Relaxed structures from a DFT study of SiF2CH3 adsorbed on Ni/Si-terminated NiSi(111)

They can include metastable forms and reference structures, such as a clean host or a free molecule. Learned potentials proposed many of the starting structures, and made any amorphous part.

A slab (CF2H3Ni42Si49), relaxed in rev-vdW-DF2 with the first 51 atoms held:
97
Lattice="12.2077 0 0 -3.6401 9.4845 0 0 0 25" pbc="T T F"
Si 10.925 0.632 6
Si 5.643 3.794 6
Si 0.36 6.955 6
Ni 10.224 2.833 6.214
Ni 4.942 5.995 6.214
Ni -0.341 9.156 6.214
Si 5.426 0.475 6.349
Si 0.144 3.637 6.349
Si 7.069 6.798 6.349
Si 1.746 1.488 6.425
Si 8.671 4.65 6.425
Si 3.389 7.811 6.425
Ni 3.874 2.291 6.56
Ni -1.409 5.453 6.56
Ni 5.516 8.614 6.56
Si 8.455 1.331 6.774
Si 3.172 4.492 6.774
Si -2.11 7.654 6.774
Ni 6.365 2.25 7.511
Ni 1.083 5.412 7.511
Ni 8.008 8.573 7.511
Ni -0.119 1.743 7.78
Ni 6.806 4.905 7.78
Ni 1.523 8.066 7.78
Si 9.998 2.662 8.517
Si 4.716 5.824 8.517
Si -0.567 8.985 8.517
Ni 2.372 1.702 8.731
Ni 9.297 4.863 8.731
Ni 4.015 8.025 8.731
Si 6.102 0.357 8.942
Si 4.499 2.505 8.866
Si 0.82 3.518 8.942
Si -0.783 5.667 8.866
Si 7.745 6.68 8.942
Si 6.142 8.828 8.866
Ni 8.229 1.16 9.077
Ni 2.947 4.321 9.077
Ni -2.336 7.483 9.077
Si 0.603 0.2 9.291
Si 7.528 3.361 9.291
Si 2.246 6.522 9.291
Ni 10.721 1.119 10.028
Ni 5.438 4.28 10.028
Ni 0.156 7.441 10.028
Ni 4.236 0.612 10.296
Ni -1.046 3.773 10.296
Ni 5.879 6.934 10.296
Si 2.147 1.531 11.033
Si 9.072 4.692 11.033
Si 3.789 7.854 11.033
Ni 6.721 0.555 11.232
Ni 1.439 3.72 11.228
Ni 8.351 6.885 11.255
Si 8.857 1.354 11.408
Si 3.579 4.509 11.425
Si -1.71 7.662 11.418
Si 5.168 2.367 11.484
Si -0.116 5.529 11.501
Si 6.81 8.702 11.462
Ni 0.379 0.006 11.577
Ni 7.303 3.172 11.577
Ni 2.026 6.33 11.578
Si -0.316 2.228 11.793
Si 6.603 5.381 11.769
Si 1.321 8.546 11.799
Ni 9.77 3.14 12.542
Ni -0.801 9.457 12.542
Ni 4.475 6.299 12.589
Ni 4.927 8.95 12.823
Ni 3.283 2.606 12.855
Ni -2.013 5.782 12.869
Si 6.561 0.27 13.642
Si 1.275 3.459 13.635
Ni 5.733 2.509 13.706
Ni 0.437 5.691 13.726
Si 8.15 6.613 13.655
Ni 7.362 8.852 13.68
Si 0.926 0.036 13.935
Si 7.867 3.185 13.938
Ni 6.429 4.997 13.942
Si 2.569 6.392 13.948
Si 9.506 1.227 14.019
Ni -0.495 1.866 13.984
Si 4.219 4.38 14.014
Si -1.077 7.566 14.034
Ni 1.128 8.193 13.992
Si 4.202 0.91 14.23
Si -1.085 4.071 14.239
Si 5.785 7.272 14.262
Si 5.375 7.423 16.575
F 4.798 8.899 16.884
F 4.198 6.409 17.014
H 7.657 7.843 17.402
H 7.25 6.108 17.48
C 6.861 7.124 17.644
H 6.598 7.233 18.706

A slab (CF2H3Ni42Si49), relaxed in rev-vdW-DF2 with the first 51 atoms held:
97
Lattice="12.2077 0 0 -3.6401 9.4845 0 0 0 25" pbc="T T F"
Si 10.925 0.632 6
Si 5.643 3.794 6
Si 0.36 6.955 6
Ni 10.224 2.833 6.214
Ni 4.942 5.995 6.214
Ni -0.341 9.156 6.214
Si 5.426 0.475 6.349
Si 0.144 3.637 6.349
Si 7.069 6.798 6.349
Si 1.746 1.488 6.425
Si 8.671 4.65 6.425
Si 3.389 7.811 6.425
Ni 3.874 2.291 6.56
Ni -1.409 5.453 6.56
Ni 5.516 8.614 6.56
Si 8.455 1.331 6.774
Si 3.172 4.492 6.774
Si -2.11 7.654 6.774
Ni 6.365 2.25 7.511
Ni 1.083 5.412 7.511
Ni 8.008 8.573 7.511
Ni -0.119 1.743 7.78
Ni 6.806 4.905 7.78
Ni 1.523 8.066 7.78
Si 9.998 2.662 8.517
Si 4.716 5.824 8.517
Si -0.567 8.985 8.517
Ni 2.372 1.702 8.731
Ni 9.297 4.863 8.731
Ni 4.015 8.025 8.731
Si 6.102 0.357 8.942
Si 4.499 2.505 8.866
Si 0.82 3.518 8.942
Si -0.783 5.667 8.866
Si 7.745 6.68 8.942
Si 6.142 8.828 8.866
Ni 8.229 1.16 9.077
Ni 2.947 4.321 9.077
Ni -2.336 7.483 9.077
Si 0.603 0.2 9.291
Si 7.528 3.361 9.291
Si 2.246 6.522 9.291
Ni 10.721 1.119 10.028
Ni 5.438 4.28 10.028
Ni 0.156 7.441 10.028
Ni 4.236 0.612 10.296
Ni -1.046 3.773 10.296
Ni 5.879 6.934 10.296
Si 2.147 1.531 11.033
Si 9.072 4.692 11.033
Si 3.789 7.854 11.033
Ni 6.722 0.559 11.228
Ni 8.364 6.878 11.232
Ni 1.426 3.724 11.256
Si 8.862 1.348 11.425
Si 3.573 4.5 11.418
Si -1.708 7.678 11.408
Si 5.167 2.367 11.501
Si -0.115 5.54 11.462
Si 6.811 8.69 11.484
Ni 0.378 0.011 11.577
Ni 7.309 3.168 11.578
Ni 2.022 6.329 11.577
Si -0.322 2.22 11.769
Si 6.603 5.385 11.799
Si 1.327 8.55 11.793
Ni 4.481 6.296 12.542
Ni -0.795 9.463 12.542
Ni 9.758 3.138 12.589
Ni -1.998 5.789 12.823
Ni 3.269 2.62 12.869
Ni 4.925 8.93 12.855
Si 6.558 0.298 13.635
Si 8.203 6.593 13.641
Ni 5.719 2.53 13.726
Si 1.225 3.453 13.655
Ni 0.436 5.692 13.68
Ni 7.375 8.832 13.706
Si 0.942 0.024 13.938
Ni -0.496 1.836 13.942
Si 7.851 3.231 13.948
Si 2.568 6.36 13.935
Si 9.501 1.219 14.014
Si 4.206 4.404 14.034
Ni 6.411 5.032 13.992
Si -1.06 7.55 14.019
Ni 1.147 8.19 13.984
Si 4.197 0.91 14.239
Si 5.845 7.233 14.23
Si -1.14 4.111 14.262
Si -1.547 4.27 16.575
F -2.146 5.739 16.876
F 9.502 3.241 17.026
H 0.735 4.728 17.378
H 0.351 2.988 17.48
C -0.05 4.001 17.635
H -0.305 4.12 18.699

A slab (CF2H3Ni42Si49), relaxed in rev-vdW-DF2 with the first 51 atoms held:
97
Lattice="12.2077 0 0 -3.6401 9.4845 0 0 0 25" pbc="T T F"
Si 10.925 0.632 6
Si 5.643 3.794 6
Si 0.36 6.955 6
Ni 10.224 2.833 6.214
Ni 4.942 5.995 6.214
Ni -0.341 9.156 6.214
Si 5.426 0.475 6.349
Si 0.144 3.637 6.349
Si 7.069 6.798 6.349
Si 1.746 1.488 6.425
Si 8.671 4.65 6.425
Si 3.389 7.811 6.425
Ni 3.874 2.291 6.56
Ni -1.409 5.453 6.56
Ni 5.516 8.614 6.56
Si 8.455 1.331 6.774
Si 3.172 4.492 6.774
Si -2.11 7.654 6.774
Ni 6.365 2.25 7.511
Ni 1.083 5.412 7.511
Ni 8.008 8.573 7.511
Ni -0.119 1.743 7.78
Ni 6.806 4.905 7.78
Ni 1.523 8.066 7.78
Si 9.998 2.662 8.517
Si 4.716 5.824 8.517
Si -0.567 8.985 8.517
Ni 2.372 1.702 8.731
Ni 9.297 4.863 8.731
Ni 4.015 8.025 8.731
Si 6.102 0.357 8.942
Si 4.499 2.505 8.866
Si 0.82 3.518 8.942
Si -0.783 5.667 8.866
Si 7.745 6.68 8.942
Si 6.142 8.828 8.866
Ni 8.229 1.16 9.077
Ni 2.947 4.321 9.077
Ni -2.336 7.483 9.077
Si 0.603 0.2 9.291
Si 7.528 3.361 9.291
Si 2.246 6.522 9.291
Ni 10.721 1.119 10.028
Ni 5.438 4.28 10.028
Ni 0.156 7.441 10.028
Ni 4.236 0.612 10.296
Ni -1.046 3.773 10.296
Ni 5.879 6.934 10.296
Si 2.147 1.531 11.033
Si 9.072 4.692 11.033
Si 3.789 7.854 11.033
Ni 1.439 3.717 11.232
Ni 8.364 6.882 11.228
Ni 6.708 0.562 11.256
Si 8.855 1.339 11.418
Si 3.574 4.516 11.408
Si -1.704 7.671 11.425
Si 5.167 2.379 11.463
Si -0.115 5.529 11.484
Si 6.809 8.69 11.501
Ni 0.384 0.007 11.578
Ni 7.304 3.168 11.578
Ni 2.021 6.334 11.577
Si -0.322 2.223 11.799
Si 6.609 5.389 11.793
Si 1.32 8.543 11.77
Ni 9.764 3.135 12.542
Ni 4.487 6.302 12.543
Ni -0.808 9.461 12.589
Ni 3.284 2.628 12.823
Ni -2 5.768 12.855
Ni 4.911 8.943 12.869
Si 1.278 3.432 13.641
Si 8.2 6.621 13.635
Si 6.507 0.291 13.656
Ni 5.719 2.53 13.681
Ni 0.45 5.671 13.706
Ni 7.361 8.853 13.727
Si 0.925 0.069 13.947
Si 7.85 3.198 13.935
Si 2.584 6.347 13.938
Ni 1.145 8.159 13.943
Si 9.488 1.243 14.034
Ni -0.515 1.87 13.992
Si 4.223 4.389 14.019
Ni 6.43 5.028 13.984
Si -1.065 7.542 14.014
Si -1.081 4.072 14.23
Si 5.84 7.232 14.239
Si 4.141 0.949 14.263
Si 3.72 1.105 16.574
F 3.147 2.585 16.877
F 2.535 0.098 17.008
H 6.003 1.507 17.408
H 1.934 9.262 17.5
C 5.197 0.799 17.652
H 4.929 0.922 18.712

A slab (CF2H3Ni42Si49), relaxed in rev-vdW-DF2 with the first 51 atoms held:
97
Lattice="12.2077 0 0 -3.6401 9.4845 0 0 0 25" pbc="T T F"
Si 10.925 0.632 6
Si 5.643 3.794 6
Si 0.36 6.955 6
Ni 10.224 2.833 6.214
Ni 4.942 5.995 6.214
Ni -0.341 9.156 6.214
Si 5.426 0.475 6.349
Si 0.144 3.637 6.349
Si 7.069 6.798 6.349
Si 1.746 1.488 6.425
Si 8.671 4.65 6.425
Si 3.389 7.811 6.425
Ni 3.874 2.291 6.56
Ni -1.409 5.453 6.56
Ni 5.516 8.614 6.56
Si 8.455 1.331 6.774
Si 3.172 4.492 6.774
Si -2.11 7.654 6.774
Ni 6.365 2.25 7.511
Ni 1.083 5.412 7.511
Ni 8.008 8.573 7.511
Ni -0.119 1.743 7.78
Ni 6.806 4.905 7.78
Ni 1.523 8.066 7.78
Si 9.998 2.662 8.517
Si 4.716 5.824 8.517
Si -0.567 8.985 8.517
Ni 2.372 1.702 8.731
Ni 9.297 4.863 8.731
Ni 4.015 8.025 8.731
Si 6.102 0.357 8.942
Si 4.499 2.505 8.866
Si 0.82 3.518 8.942
Si -0.783 5.667 8.866
Si 7.745 6.68 8.942
Si 6.142 8.828 8.866
Ni 8.229 1.16 9.077
Ni 2.947 4.321 9.077
Ni -2.336 7.483 9.077
Si 0.603 0.2 9.291
Si 7.528 3.361 9.291
Si 2.246 6.522 9.291
Ni 10.721 1.119 10.028
Ni 5.438 4.28 10.028
Ni 0.156 7.441 10.028
Ni 4.236 0.612 10.296
Ni -1.046 3.773 10.296
Ni 5.879 6.934 10.296
Si 2.147 1.531 11.033
Si 9.072 4.692 11.033
Si 3.789 7.854 11.033
Ni 6.723 0.559 11.227
Ni 8.365 6.877 11.229
Ni 1.425 3.724 11.256
Si 8.862 1.349 11.424
Si 3.572 4.501 11.417
Si -1.708 7.676 11.409
Si 5.167 2.368 11.501
Si -0.116 5.54 11.465
Si 6.811 8.69 11.484
Ni 0.378 0.01 11.576
Ni 7.309 3.169 11.579
Ni 2.021 6.329 11.578
Si -0.322 2.22 11.77
Si 6.602 5.385 11.799
Si 1.329 8.551 11.792
Ni 4.48 6.296 12.543
Ni -0.794 9.464 12.54
Ni 9.758 3.139 12.592
Ni -1.999 5.788 12.828
Ni 3.269 2.62 12.869
Ni 4.926 8.928 12.853
Si 6.56 0.3 13.635
Si 8.196 6.596 13.628
Ni 5.719 2.531 13.726
Si 1.225 3.452 13.659
Ni 0.434 5.69 13.684
Ni 7.375 8.832 13.707
Si 0.942 0.026 13.938
Ni -0.496 1.837 13.94
Si 7.851 3.235 13.949
Si 2.567 6.356 13.936
Si 9.501 1.216 14.009
Si 4.204 4.403 14.034
Ni 6.408 5.033 13.993
Si -1.055 7.556 14.01
Ni 1.151 8.19 13.983
Si 4.198 0.91 14.238
Si 5.841 7.234 14.234
Si -1.142 4.11 14.273
Si -1.605 4.192 16.588
H 8.849 5.92 16.778
F 9.649 2.958 17.003
H -1.735 6.626 17.019
C 9.837 5.755 17.234
F -0.209 3.941 17.352
H 9.709 5.676 18.324

A slab (CF2H3Ni42Si49), relaxed in rev-vdW-DF2 with the first 51 atoms held:
97
Lattice="12.2077 0 0 -3.6401 9.4845 0 0 0 25" pbc="T T F"
Si 10.925 0.632 6
Si 5.643 3.794 6
Si 0.36 6.955 6
Ni 10.224 2.833 6.214
Ni 4.942 5.995 6.214
Ni -0.341 9.156 6.214
Si 5.426 0.475 6.349
Si 0.144 3.637 6.349
Si 7.069 6.798 6.349
Si 1.746 1.488 6.425
Si 8.671 4.65 6.425
Si 3.389 7.811 6.425
Ni 3.874 2.291 6.56
Ni -1.409 5.453 6.56
Ni 5.516 8.614 6.56
Si 8.455 1.331 6.774
Si 3.172 4.492 6.774
Si -2.11 7.654 6.774
Ni 6.365 2.25 7.511
Ni 1.083 5.412 7.511
Ni 8.008 8.573 7.511
Ni -0.119 1.743 7.78
Ni 6.806 4.905 7.78
Ni 1.523 8.066 7.78
Si 9.998 2.662 8.517
Si 4.716 5.824 8.517
Si -0.567 8.985 8.517
Ni 2.372 1.702 8.731
Ni 9.297 4.863 8.731
Ni 4.015 8.025 8.731
Si 6.102 0.357 8.942
Si 4.499 2.505 8.866
Si 0.82 3.518 8.942
Si -0.783 5.667 8.866
Si 7.745 6.68 8.942
Si 6.142 8.828 8.866
Ni 8.229 1.16 9.077
Ni 2.947 4.321 9.077
Ni -2.336 7.483 9.077
Si 0.603 0.2 9.291
Si 7.528 3.361 9.291
Si 2.246 6.522 9.291
Ni 10.721 1.119 10.028
Ni 5.438 4.28 10.028
Ni 0.156 7.441 10.028
Ni 4.236 0.612 10.296
Ni -1.046 3.773 10.296
Ni 5.879 6.934 10.296
Si 2.147 1.531 11.033
Si 9.072 4.692 11.033
Si 3.789 7.854 11.033
Ni 6.722 0.554 11.229
Ni 1.44 3.721 11.227
Ni 8.351 6.886 11.256
Si 8.857 1.353 11.409
Si 3.579 4.511 11.424
Si -1.71 7.662 11.417
Si 5.169 2.367 11.484
Si -0.116 5.529 11.501
Si 6.809 8.701 11.465
Ni 0.378 0.006 11.578
Ni 7.303 3.171 11.576
Ni 2.027 6.331 11.579
Si -0.314 2.228 11.792
Si 6.603 5.382 11.77
Si 1.319 8.546 11.799
Ni 9.772 3.141 12.54
Ni -0.803 9.458 12.543
Ni 4.476 6.3 12.591
Ni 4.926 8.949 12.828
Ni 3.283 2.605 12.853
Ni -2.014 5.782 12.869
Si 6.554 0.272 13.628
Si 1.278 3.462 13.635
Ni 5.732 2.509 13.707
Ni 0.437 5.693 13.726
Si 8.151 6.614 13.659
Ni 7.36 8.851 13.684
Si 0.925 0.033 13.936
Si 7.867 3.187 13.938
Ni 6.429 4.998 13.94
Si 2.568 6.396 13.949
Si 9.511 1.233 14.01
Ni -0.491 1.867 13.983
Si 4.219 4.378 14.009
Si -1.078 7.565 14.034
Ni 1.125 8.195 13.993
Si 4.199 0.912 14.234
Si -1.084 4.071 14.238
Si 5.784 7.271 14.273
Si 5.323 7.354 16.588
H 3.573 9.086 16.781
H 8.838 0.305 17.018
F 4.367 6.122 17.005
C 4.561 8.919 17.235
F 6.72 7.1 17.351
H 4.436 8.841 18.326
